Relaxed surfaces of Hf3Mo2Si4 (P212121)

Miller indices refer to the conventional cell with roughly a = 6.6 Å, b = 12.9 Å, c = 6.8 Å. A slab's termination, or an adsorbate's site, needn't be the most stable one. Unless it was free, the lattice is the bulk crystal's, which may come from another functional.

A (010) slab (12 Hf, 8 Mo and 16 Si atoms), relaxed in r2SCAN:
36
Lattice="6.5791 0 0 0 6.7738 0 0 0 26.9405" pbc="T T F"
Si 1.223 1.54 7.556
Si 4.299 5.168 7.558
Hf 6.569 3.877 8.343
Hf 5.572 0.536 8.418
Hf 3.272 2.923 8.407
Mo 2.229 6.184 8.611
Si 3.541 0.872 10.114
Si 0.233 5.909 10.198
Mo 1.094 1.722 10.281
Si 5.252 2.586 10.256
Si 1.939 4.177 10.26
Mo 4.397 5.046 10.305
Mo 5.436 0.531 11.877
Hf 2.23 6.278 11.861
Hf 3.299 2.858 12.227
Hf 0.015 3.939 12.245
Si 1.048 1.487 12.921
Si 4.445 5.332 13.001
Si 5.424 1.945 13.94
Si 2.242 4.874 14.02
Hf 3.275 0.552 14.695
Hf 6.57 6.245 14.714
Hf 1.06 2.891 15.08
Mo 4.433 3.918 15.063
Mo 5.471 1.66 16.635
Si 1.351 0.791 16.681
Si 3.057 2.522 16.743
Mo 2.195 5.108 16.659
Si 4.617 5.973 16.684
Si 6.327 4.259 16.827
Mo 1.06 2.797 18.329
Hf 4.297 3.923 18.523
Hf 0.017 6.31 18.533
Hf 3.299 0.49 18.597
Si 5.57 1.781 19.382
Si 2.066 4.927 19.384

A (021) slab (36 Hf, 24 Mo and 48 Si atoms), relaxed in r2SCAN:
108
Lattice="6.5791 0 0 0 18.7518 0 0 0 28.0898" pbc="T T F"
Si 1.227 7.274 7.501
Si 3.517 16.886 7.493
Si 2.041 3.266 7.585
Hf 3.21 0.786 7.837
Hf 0.898 9.963 7.783
Hf 2.339 14.643 7.784
Si 4.596 13.054 7.999
Hf 0.055 4.978 8.233
Si 4.375 3.191 8.324
Mo 5.555 7.947 8.442
Si 3.065 8.48 8.424
Si 2.355 12.044 8.387
Mo 1.167 17.293 8.42
Hf 0.026 1.572 8.496
Si 5.32 17.972 8.566
Mo 4.44 10.654 8.73
Mo 5.343 15.351 8.664
Hf 3.202 5.685 8.896
Hf 0.013 12.647 9.824
Si 1.057 15.259 9.916
Si 1.931 0.324 9.991
Si 6.374 9.832 10.078
Mo 2.249 2.982 10.156
Mo 1.104 7.635 10.184
Si 5.488 6.222 10.299
Hf 3.341 16.764 10.376
Mo 4.371 1.001 10.522
Mo 2.197 10.377 10.571
Hf 3.245 13.41 10.594
Si 1.141 5.146 10.74
Hf 5.456 3.708 10.799
Hf 4.299 8.42 10.869
Si 5.404 14.906 11.081
Hf 0.01 17.524 11.125
Si 0.249 1.582 11.165
Si 4.616 11.092 11.216
Hf 3.296 5.704 12.209
Si 1.323 12.128 12.211
Si 3.511 2.955 12.343
Si 2.109 8.299 12.345
Hf 1.059 14.785 12.49
Hf 2.252 0.749 12.566
Si 4.463 18.047 12.672
Hf 6.55 9.817 12.827
Mo 5.504 12.821 12.842
Mo 1.076 3.517 12.888
Hf 0.009 6.466 12.922
Si 2.244 16.962 13.107
Mo 4.449 15.635 13.245
Mo 5.428 1.487 13.28
Si 4.326 7.906 13.415
Si 3.082 13.424 13.371
Si 5.249 4.143 13.526
Hf 3.273 10.57 13.542
Hf 6.562 17.557 14.548
Si 1.959 5.233 14.564
Si 1.036 1.47 14.675
Si 6.372 14.704 14.719
Mo 2.139 7.889 14.809
Mo 1.159 12.493 14.845
Si 5.534 11.166 14.983
Hf 3.298 2.91 15.168
Mo 4.365 5.859 15.202
Mo 2.215 15.306 15.247
Hf 3.26 18.311 15.262
Si 1.174 10.081 15.418
Hf 5.541 8.627 15.524
Hf 4.349 13.342 15.6
Si 5.399 1.077 15.745
Si 0.221 6.421 15.747
Hf 0.006 3.672 15.881
Si 4.613 15.999 15.878
Si 3.539 7.794 16.925
Si 1.326 17.036 16.874
Hf 3.299 10.604 16.965
Si 2.114 13.222 17.009
Hf 1.01 0.956 17.221
Si 4.431 4.23 17.35
Hf 2.166 5.668 17.29
Hf 6.534 14.718 17.496
Mo 5.486 17.751 17.519
Mo 1.081 8.375 17.568
Hf 0.051 11.363 17.714
Si 2.198 3.154 17.791
Mo 4.394 1.741 17.906
Mo 5.539 6.394 17.933
Si 3.085 18.295 18.011
Si 5.221 9.052 18.099
Si 4.346 12.868 18.174
Hf 3.302 15.481 18.266
Hf 6.492 3.691 19.194
Mo 2.054 12.777 19.426
Mo 1.15 17.474 19.36
Si 2.03 10.156 19.524
Mo 2.265 1.429 19.648
Hf 3.315 7.804 19.593
Si 6.355 0.896 19.665
Mo 4.457 10.835 19.67
Si 5.645 16.084 19.703
Si 1.085 6.185 19.766
Hf 3.345 4.398 19.857
Si 1.306 15.074 20.091
Hf 6.499 8.59 20.252
Hf 5.628 13.484 20.305
Hf 4.187 18.165 20.307
Si 5.33 6.11 20.505
Si 4.517 2.102 20.589
Si 0.227 11.242 20.597

A (101) slab (36 Hf, 24 Mo and 48 Si atoms), relaxed in r2SCAN:
108
Lattice="9.4429 0 0 0 12.9651 0 0 0 29.9222" pbc="T T F"
Si 7.453 9.845 7.559
Si 1.389 9.65 8.539
Si 3.779 9.736 8.506
Hf 5.733 8.124 8.556
Hf 8.955 7.799 8.786
Hf 4.184 5.142 8.932
Mo 5.773 11.282 8.878
Hf 8.983 11.662 8.901
Hf 4.234 1.223 8.984
Si 6.802 5.765 9.075
Si 1.633 5.855 9.09
Si 1.498 0.814 9.162
Si 6.884 0.581 9.27
Mo 6.527 3.178 9.642
Mo 1.951 3.291 9.629
Si 7.436 9.7 9.952
Hf 8.939 4.744 10.143
Hf 2.613 11.448 10.072
Mo 2.652 8.013 10.184
Mo 8.861 1.642 10.404
Si 4.208 3.226 10.644
Si 4.827 6.973 10.787
Si 4.866 12.386 10.917
Mo 5.041 9.666 10.968
Mo 0.351 9.772 10.998
Si 0.479 6.976 11.121
Si 0.474 12.519 11.285
Hf 7.359 7.644 11.734
Hf 2.699 1.207 11.786
Hf 5.936 1.582 11.837
Mo 5.833 4.904 11.783
Hf 2.67 5.279 11.773
Hf 7.381 11.765 11.789
Si 0.867 3.23 11.895
Si 7.838 3.317 11.996
Si 2.791 9.75 12.129
Si 4.243 3.183 13.042
Si 8.624 9.768 13.24
Hf 1.127 8.114 13.328
Si 6.167 9.707 13.287
Hf 9.072 5.292 13.414
Hf 4.305 7.686 13.352
Mo 1.23 11.42 13.362
Hf 9.082 1.217 13.461
Hf 4.333 11.786 13.468
Si 6.53 5.973 13.912
Si 6.512 0.597 14.125
Mo 1.94 3.231 14.191
Mo 6.706 3.266 14.24
Si 2.221 0.538 14.34
Si 2.103 5.924 14.35
Si 2.828 9.746 14.624
Mo 7.536 8.053 14.85
Hf 4.349 4.862 14.946
Hf 7.523 11.344 14.976
Mo 4.337 1.571 15.073
Si 9.045 3.264 15.298
Si 0.209 7.021 15.582
Si 0.326 12.407 15.573
Mo 0.489 9.714 15.731
Mo 5.167 9.749 15.682
Si 5.361 7.079 15.797
Si 5.343 12.455 16.01
Hf 7.54 5.304 16.454
Hf 2.791 7.699 16.461
Hf 2.8 11.774 16.509
Hf 7.567 1.203 16.57
Hf 1.302 1.631 16.594
Si 5.706 3.225 16.635
Mo 1.199 4.937 16.56
Si 3.248 3.286 16.682
Si 7.629 9.665 16.88
Si 9.082 3.267 17.794
Si 4.035 9.799 17.926
Si 1.562 9.713 18.027
Hf 4.492 5.282 18.133
Hf 9.173 7.689 18.136
Hf 5.937 8.065 18.085
Mo 6.039 11.387 18.139
Hf 9.202 11.762 18.149
Hf 4.513 1.161 18.188
Si 1.956 6.036 18.637
Si 1.95 0.493 18.801
Mo 2.079 3.289 18.925
Mo 6.832 3.183 18.954
Si 7.007 5.904 19.005
Si 7.045 0.491 19.135
Si 7.664 9.709 19.278
Mo 3.011 8.125 19.518
Mo 9.221 1.531 19.738
Hf 2.934 11.227 19.779
Hf 9.259 4.966 19.85
Si 4.436 3.217 19.97
Mo 5.345 9.661 20.281
Mo 0.479 9.773 20.293
Si 4.989 7.064 20.652
Si 0.931 7.297 20.761
Si 5.071 12.248 20.848
Si 0.797 12.338 20.832
Hf 7.639 7.706 20.938
Mo 6.1 4.8 21.045
Hf 2.889 5.179 21.021
Hf 7.688 11.624 20.99
Hf 2.918 1.317 21.137
Hf 6.139 1.642 21.367
Si 1.04 3.167 21.384
Si 8.093 3.253 21.416
Si 4.42 3.362 22.363

A (031) slab (36 Hf, 24 Mo and 48 Si atoms), relaxed in r2SCAN:
108
Lattice="6.5791 0 0 0 24.1051 0 0 0 25.7435" pbc="T T F"
Hf 0.952 14.366 7.526
Si 1.208 11.626 7.725
Si 2.138 23.731 7.744
Si 1.224 4.505 7.831
Si 2.241 16.607 7.781
Mo 2.273 2.232 7.894
Hf 5.551 3.18 8.15
Si 3.067 12.98 8.368
Mo 4.221 15.22 8.385
Si 0.236 0.903 8.463
Mo 5.547 12.457 8.522
Si 1.235 19.771 8.495
Mo 4.361 0.408 8.604
Si 2.052 7.717 8.564
Hf 0.056 9.492 8.839
Hf 3.248 21.561 8.96
Si 4.375 7.789 9.139
Hf 0.027 17.293 9.188
Hf 3.298 5.285 9.343
Hf 3.209 10.322 9.369
Si 5.437 19.868 9.355
Hf 0.08 22.38 9.389
Hf 0.033 6.132 9.639
Si 6.304 14.61 9.734
Hf 3.298 18.198 9.669
Si 3.588 2.628 9.835
Mo 2.178 15.223 10.164
Mo 1.105 3.203 10.26
Mo 1.083 12.487 10.287
Hf 2.194 0.461 10.363
Si 5.482 11.088 10.647
Si 5.295 4.036 10.725
Si 4.604 16.076 10.698
Hf 4.274 13.356 10.822
Si 4.472 23.16 10.782
Mo 5.504 1.339 10.878
Mo 2.256 7.86 11.117
Hf 1.012 19.929 11.144
Si 1.125 10.109 11.259
Si 2.224 22.19 11.407
Si 1.346 17.287 11.531
Si 1.923 5.277 11.597
Hf 5.394 8.678 11.571
Mo 4.461 20.829 11.705
Mo 5.509 18.082 12.012
Mo 4.341 5.946 12.132
Si 1.064 1.567 12.346
Si 2.098 13.512 12.33
Si 0.213 6.716 12.425
Si 3.072 18.773 12.35
Hf 3.297 3.114 12.536
Hf 6.533 15.111 12.463
Hf 3.282 10.925 12.608
Hf 6.576 23.03 12.691
Hf 6.572 3.983 13.136
Hf 3.286 15.983 13.053
Hf 0.007 11.794 13.208
Si 3.503 8.191 13.319
Hf 3.243 23.902 13.281
Si 5.388 1.396 13.413
Si 4.353 13.341 13.398
Si 6.361 20.24 13.393
Mo 1.051 8.962 13.612
Mo 2.22 20.931 13.731
Mo 1.171 18.184 14.039
Si 5.212 9.63 14.146
Hf 2.105 6.23 14.172
Si 4.635 21.726 14.213
Si 5.514 16.822 14.337
Si 4.415 4.799 14.484
Mo 5.545 7.048 14.627
Hf 4.301 19.084 14.599
Hf 0.985 1.551 14.921
Mo 2.214 13.569 14.866
Si 2.005 10.872 15.019
Si 1.183 15.853 14.962
Si 1.314 22.937 15.045
Si 2.192 3.82 15.097
Hf 5.484 14.446 15.38
Mo 4.372 2.421 15.456
Mo 4.395 11.705 15.484
Mo 5.468 23.79 15.58
Si 0.298 12.28 15.909
Si 3.015 0.298 16.009
Hf 3.322 8.776 16.105
Hf 0.008 20.815 16.075
Hf 6.498 4.586 16.375
Hf 0.008 9.623 16.4
Hf 3.369 16.633 16.355
Si 2.147 19.145 16.389
Si 1.086 7.119 16.604
Hf 3.317 21.72 16.555
Hf 6.537 17.452 16.783
Hf 3.345 5.416 16.904
Mo 1.072 14.5 17.14
Mo 2.258 2.451 17.222
Si 5.342 7.19 17.179
Si 4.525 19.242 17.249
Si 3.525 14.005 17.28
Si 6.357 1.927 17.376
Mo 0.932 23.793 17.359
Hf 2.261 11.728 17.594
Mo 5.563 12.676 17.849
Si 4.514 10.403 17.913
Si 4.497 3.282 18.018
Si 5.428 15.282 17.999
Si 5.531 22.406 17.963
Hf 4.242 0.542 18.217
